Relaxed crystal structures

Sc8FeCu2 (C2/m), relaxed in r2SCAN:
{"group": "C2/m", "cell": {"a": 15.728, "b": 4.756, "c": 6.217, "beta": 109.22}, "sites": [["Sc", "4i", 0.0944, 0, 0.4363], ["Sc", "4i", 0.1658, 0, 0.969], ["Sc", "4i", 0.3056, 0, 0.6973], ["Sc", "4i", 0.4699, 0, 0.2032], ["Fe", "2a", 0, 0, 0], ["Cu", "4i", 0.318, 0, 0.2963]]}

Sc6Fe2In (Immm), relaxed in r2SCAN:
{"group": "Immm", "cell": {"a": 8.944, "b": 8.924, "c": 9.482}, "sites": [["Sc", "8l", 0, 0.286, 0.239], ["Sc", "8m", 0.2046, 0, 0.1868], ["Sc", "8n", 0.2856, 0.3106, 0], ["Fe", "4g", 0, 0.1256, 0], ["Fe", "4i", 0, 0, 0.3847], ["In", "2b", 0, 0.5, 0.5], ["In", "2d", 0.5, 0, 0.5]]}

Sc4Mg3Fe (P4/mmm), relaxed in r2SCAN:
{"group": "P4/mmm", "cell": {"a": 3.25, "c": 16.458}, "sites": [["Sc", "2g", 0, 0, 0.1354], ["Sc", "2g", 0, 0, 0.4079], ["Mg", "1c", 0.5, 0.5, 0], ["Mg", "2h", 0.5, 0.5, 0.2687], ["Fe", "1d", 0.5, 0.5, 0.5]]}

ScFeAl (Cmcm), relaxed in r2SCAN:
{"group": "Cmcm", "cell": {"a": 5.142, "b": 8.934, "c": 8.461}, "sites": [["Sc", "8f", 0, 0.3369, 0.0662], ["Fe", "8g", 0.2474, 0.5833, 0.25], ["Al", "4a", 0, 0, 0], ["Al", "4c", 0, 0.8243, 0.25]]}
